Relaxed crystal structures

YCoAl (Pnma), relaxed in r2SCAN:
{"group": "Pnma", "cell": {"a": 6.734, "b": 4.058, "c": 7.879}, "sites": [["Y", "4c", 0.0307, 0.25, 0.1766], ["Al", "4c", 0.136, 0.25, 0.5532], ["Co", "4c", 0.272, 0.25, 0.869]]}

YCoAl (Pnma), relaxed in r2SCAN:
{"group": "Pnma", "cell": {"a": 7.332, "b": 4.514, "c": 6.668}, "sites": [["Y", "4c", 0.0291, 0.25, 0.1882], ["Co", "4c", 0.3517, 0.25, 0.9345], ["Al", "4c", 0.1861, 0.25, 0.614]]}

LuCoAl (Pnma), relaxed in PBEsol:
{"group": "Pnma", "cell": {"a": 6.914, "b": 4.36, "c": 6.586}, "sites": [["Lu", "4c", 0.0263, 0.25, 0.1913], ["Co", "4c", 0.3488, 0.25, 0.9414], ["Al", "4c", 0.191, 0.25, 0.6138]]}

ScCoGa (Pnma), relaxed in PBEsol:
{"group": "Pnma", "cell": {"a": 6.59, "b": 4.196, "c": 6.575}, "sites": [["Sc", "4c", 0.0172, 0.25, 0.1972], ["Co", "4c", 0.3475, 0.25, 0.9435], ["Ga", "4c", 0.205, 0.25, 0.6093]]}

ErCoSi (P4/nmm), relaxed in r2SCAN:
{"group": "P4/nmm", "origin": 2, "cell": {"a": 3.987, "c": 6.401}, "sites": [["Er", "2c", 0.25, 0.25, 0.3139], ["Co", "2a", 0.75, 0.25, 0], ["Si", "2c", 0.25, 0.25, 0.8092]]}
